Relaxed point defects in As7I3 (P-3)

Each is one defect in a periodic cell, named by the atoms that it adds and removes. Nearby atoms may have rearranged, and its site needn't be the most stable one. Unless it was free, the lattice is the bulk crystal's, which may come from another functional.

One interstitial H atom (As84HI36, charge +1), relaxed in r2SCAN+rVV10:
121
Lattice="10.7377 6.1994 0 0 12.3989 0 0 0 28.7594" pbc="T T T"
As 0.009 4.147 0.646
As 3.531 4.134 0.637
As 5.387 7.196 0.646
As 1.81 7.274 0.645
As 8.974 7.284 0.638
As 7.115 10.333 0.646
As 1.804 13.401 0.646
As 8.966 13.398 0.645
As 5.392 13.478 0.644
As 10.695 16.531 0.644
As 7.161 4.142 0.653
As 3.576 10.35 0.654
I 8.236 6.167 4.132
I 4.749 8.505 4.108
I 4.861 4.08 4.179
I 1.255 10.346 4.244
I 8.509 10.406 4.161
I 4.62 12.434 4.232
I 8.356 14.606 4.248
I 1.184 2.235 4.284
I 1.141 6.21 4.308
As 7.134 4.189 5.542
As 3.561 10.398 5.571
As 10.736 10.398 5.62
As 7.158 8.389 6.205
As 10.724 14.549 6.431
As 3.583 2.138 6.451
I 5.843 6.43 7.433
I 6.04 10.382 7.595
I 9.397 8.287 7.685
I 5.916 14.545 7.74
I 9.568 16.6 7.712
I 2.427 4.121 7.831
I 2.3 8.358 7.758
I 2.441 12.52 7.771
I 9.573 12.568 7.799
As 6.709 5.775 10.744
H 8.028 6.565 10.724
As 5.424 9.334 11.434
As 9.06 15.408 11.473
As 3.523 6.16 11.59
As 1.799 9.301 11.617
As 7.197 12.348 11.619
As 5.342 15.373 11.644
As 0.051 6.123 11.73
As 3.602 12.365 11.757
As 1.783 3.034 11.891
As 10.64 6.239 12.025
As 8.987 9.144 12.007
As 5.625 7.121 12.542
As 7.24 4.244 12.624
As 1.839 7.255 13.021
As 3.656 10.209 12.974
As 7.07 10.311 13.025
As 8.949 13.441 12.976
As 10.713 16.403 13.047
As 3.666 4.154 13.05
As 5.442 13.374 13.068
As 0.034 4.154 13.234
As 1.868 13.363 13.236
As 8.918 7.194 13.483
As 10.674 8.19 15.753
As 3.624 14.42 15.824
As 5.38 5.144 15.928
As 1.803 5.193 15.867
As 1.805 11.289 15.913
As 8.914 11.355 15.936
As 0.009 8.237 15.969
As 3.653 8.248 15.969
As 7.131 8.252 15.981
As 5.39 11.354 15.987
As 7.22 14.445 15.96
As 8.944 17.519 15.978
As 1.789 3.064 17.076
As 8.995 9.252 17.239
As 0.025 12.404 17.232
As 3.59 6.165 17.308
As 7.148 6.175 17.331
As 1.825 9.241 17.325
As 10.736 12.342 17.285
As 3.547 12.407 17.268
As 5.372 15.461 17.261
As 5.375 9.316 17.397
As 7.161 12.403 17.367
As 8.977 15.472 17.379
I 1.129 2.13 20.944
I 4.844 4.175 20.999
I 1.189 6.132 21.009
I 8.374 6.093 21.026
I 4.662 8.261 21.034
I 1.237 10.381 21.022
I 8.403 10.375 20.987
I 4.768 12.288 20.988
I 8.257 14.472 21.044
As 3.562 10.322 22.344
As 10.729 10.329 22.314
As 7.151 16.521 22.358
As 3.586 2.074 23.093
As 0.006 8.271 23.117
As 7.161 8.269 23.104
I 2.379 4.019 24.451
I 6.082 6.265 24.489
I 2.283 8.337 24.494
I 9.447 8.33 24.461
I 5.96 10.215 24.469
I 9.667 12.45 24.48
I 2.489 12.472 24.469
I 5.851 14.531 24.483
I 9.539 16.41 24.493
As 0.043 2.082 28.026
As 3.57 2.065 28.024
As 5.343 5.132 28.033
As 1.768 5.217 28.021
As 8.925 5.213 28.034
As 3.617 8.281 28.039
As 7.149 8.269 28.025
As 1.759 11.337 28.03
As 8.92 11.333 28.033
As 5.345 11.413 28.035
As 7.199 14.477 28.031
As 10.73 14.466 28.024

One interstitial H atom (As84HI36, charge -1), loosely relaxed in r2SCAN+rVV10:
121
Lattice="10.7377 6.1994 0 0 12.3989 0 0 0 28.7594" pbc="T T T"
As 10.623 16.631 0.545
As 1.763 1.037 0.636
As 7.142 4.21 0.637
As 8.94 7.317 0.646
As 3.484 4.192 0.698
As 5.35 7.244 0.725
As 1.75 7.339 0.697
As 3.505 10.418 0.711
As 7.077 10.4 0.749
As 10.697 10.39 0.696
As 8.936 13.47 0.665
As 5.358 13.559 0.689
I 0.85 9.894 3.811
I 1.314 2.101 4.241
I 4.857 4.057 4.217
I 1.127 6.005 4.157
I 8.229 6.075 4.18
I 4.779 12.394 4.207
I 4.908 8.446 4.289
I 8.157 14.356 4.269
I 8.508 10.19 4.364
As 3.616 10.377 5.597
As 7.172 16.451 5.63
As 0.069 4.143 5.787
As 0.112 8.329 5.889
As 3.636 14.414 6.181
As 7.378 8.211 6.496
H 4.761 10.404 6.626
I 2.376 8.329 7.431
I 9.68 16.423 7.443
I 2.549 4.077 7.62
I 9.789 7.907 7.575
I 9.756 12.295 7.6
I 5.983 14.371 7.642
I 6.09 6.148 7.692
I 2.502 12.461 7.679
I 6.677 10.042 8.263
As 1.766 3.099 11.347
As 5.343 3.148 11.33
As 0.039 6.226 11.328
As 10.736 6.211 11.328
As 8.946 9.334 11.331
As 7.139 12.406 11.286
As 8.926 15.514 11.285
As 3.577 6.228 11.38
As 7.167 6.246 11.375
As 1.807 9.346 11.415
As 3.594 12.39 11.418
As 5.294 9.301 11.493
As 1.766 1.043 12.733
As 3.544 4.144 12.726
As 7.158 4.148 12.699
As 8.972 7.275 12.722
As 7.162 10.375 12.719
As 10.726 10.368 12.719
As 8.934 13.444 12.65
As 5.402 13.481 12.71
As 10.677 16.548 12.705
As 5.364 7.2 12.805
As 1.78 7.26 12.757
As 3.532 10.378 12.875
As 3.548 2.091 15.989
As 1.75 5.206 16.015
As 5.325 5.164 16.008
As 8.918 5.212 16.036
As 3.57 8.274 15.964
As 7.139 8.28 15.978
As 10.73 8.282 16.038
As 1.719 11.385 15.996
As 5.347 11.422 15.987
As 8.899 11.376 16.029
As 7.156 14.481 16.033
As 10.69 14.477 15.988
As 1.768 9.296 17.336
As 5.345 9.34 17.333
As 1.782 3.144 17.39
As 5.337 3.096 17.384
As 3.548 6.233 17.382
As 7.091 6.231 17.38
As 10.706 6.224 17.428
As 8.91 9.298 17.387
As 3.519 12.417 17.351
As 7.117 12.42 17.416
As 10.682 12.427 17.389
As 8.937 15.54 17.399
I 1.09 2.102 21.134
I 4.844 4.2 21.128
I 1.192 6.108 21.134
I 8.351 6.122 21.134
I 4.685 8.313 21.117
I 1.241 10.376 21.135
I 8.409 10.387 21.141
I 4.76 12.321 21.113
I 8.265 14.509 21.146
As 7.146 4.148 22.492
As 3.566 10.34 22.475
As 10.724 10.338 22.497
As 3.578 2.088 23.163
As 0.008 8.281 23.186
As 7.153 8.29 23.178
I 2.38 4.023 24.583
I 6.065 6.29 24.592
I 9.416 8.347 24.602
I 2.283 8.353 24.594
I 5.954 10.239 24.575
I 2.496 12.486 24.574
I 9.655 12.478 24.601
I 5.848 14.545 24.583
I 9.555 16.431 24.586
As 8.837 5.31 27.95
As -0.001 2.148 28.043
As 1.752 11.393 27.987
As 7.16 14.526 28.044
As 10.699 14.505 28.017
As 3.541 2.14 28.057
As 5.279 5.2 28.076
As 1.72 5.273 28.079
As 3.585 8.335 28.116
As 7.091 8.351 28.101
As 8.863 11.379 28.092
As 5.31 11.466 28.119

One interstitial H atom (As84HI36, atomic moments summing to 0.5 μB), loosely relaxed in r2SCAN+rVV10:
121
Lattice="10.7377 6.1994 0 0 12.3989 0 0 0 28.7594" pbc="T T T"
As 3.522 4.14 0.64
As 0.007 4.156 0.648
As 1.81 7.288 0.648
As 8.975 7.299 0.639
As 8.966 13.401 0.647
As 5.393 13.493 0.643
As 10.684 16.536 0.642
As 7.161 4.149 0.653
As 5.39 7.197 0.65
As 7.107 10.339 0.653
As 3.576 10.359 0.658
As 1.804 13.404 0.653
I 4.858 4.111 4.142
I 8.243 6.19 4.097
I 4.741 8.514 4.08
I 8.511 10.448 4.141
I 1.256 10.382 4.184
I 4.627 12.458 4.177
I 8.348 14.622 4.209
I 1.167 2.256 4.262
I 1.169 6.218 4.277
As 7.135 4.212 5.522
As 3.557 10.426 5.54
As 0.003 4.23 5.617
As 7.164 8.417 6.165
As 3.59 2.159 6.396
As 10.724 14.581 6.366
I 5.861 6.451 7.396
I 6.028 10.408 7.535
I 9.574 16.633 7.64
I 9.386 8.348 7.67
I 2.307 8.388 7.685
I 2.457 12.542 7.717
I 9.579 12.605 7.746
I 5.926 14.572 7.68
I 2.437 4.137 7.779
As 6.751 5.767 10.755
H 8.069 6.558 10.788
As 5.422 9.273 11.339
As 3.513 6.12 11.43
As 9.038 15.394 11.377
As 1.799 9.277 11.48
As 7.191 12.322 11.48
As 5.338 15.336 11.531
As 0.054 6.095 11.562
As 3.617 12.335 11.62
As 1.782 2.993 11.734
As 10.677 6.218 11.877
As 9.014 9.135 11.861
As 5.559 7.078 12.497
As 7.218 4.178 12.59
As 3.652 10.181 12.848
As 8.961 13.396 12.834
As 3.644 4.124 12.915
As 1.83 7.22 12.868
As 7.084 10.286 12.89
As 10.723 16.379 12.922
As 5.451 13.327 12.951
As 0.049 4.141 13.094
As 1.89 13.33 13.111
As 8.994 7.205 13.376
As 10.725 8.207 15.807
As 3.636 14.431 15.936
As 5.355 5.128 16.048
As 1.822 5.201 15.991
As 0.008 8.221 16.044
As 7.106 8.241 15.989
As 1.802 11.274 15.962
As 8.912 11.354 15.983
As 8.933 17.499 15.99
As 3.637 8.222 16.078
As 5.378 11.346 16.062
As 7.207 14.439 16.055
As 1.797 3.069 17.218
As 8.984 9.229 17.255
As 0.006 12.394 17.262
As 3.529 12.391 17.345
As 7.164 6.179 17.369
As 1.807 9.248 17.406
As 10.715 12.333 17.374
As 7.166 12.379 17.435
As 5.376 15.445 17.395
As 8.979 15.482 17.437
As 3.588 6.164 17.46
As 5.393 9.296 17.456
I 1.128 2.132 21.04
I 4.843 4.18 21.12
I 1.17 6.138 21.094
I 8.358 6.097 21.123
I 4.668 8.277 21.133
I 1.237 10.362 21.118
I 8.41 10.354 21.055
I 4.755 12.297 21.083
I 8.257 14.476 21.148
As 3.559 10.327 22.445
As 10.721 10.33 22.404
As 7.153 16.525 22.468
As 3.576 2.077 23.136
As 7.16 8.273 23.149
As -0.001 8.27 23.167
I 2.386 4.03 24.519
I 9.443 8.332 24.535
I 5.974 10.238 24.525
I 2.463 12.481 24.532
I 6.072 6.286 24.573
I 2.275 8.328 24.567
I 9.649 12.454 24.552
I 5.839 14.522 24.556
I 9.54 16.41 24.573
As 0.049 2.09 28.028
As 3.564 2.071 28.025
As 5.337 5.134 28.035
As 1.765 5.231 28.023
As 8.92 5.229 28.033
As 3.623 8.288 28.044
As 7.145 8.278 28.027
As 1.754 11.341 28.035
As 8.913 11.335 28.037
As 5.343 11.425 28.038
As 7.204 14.484 28.029
As 10.728 14.47 28.022
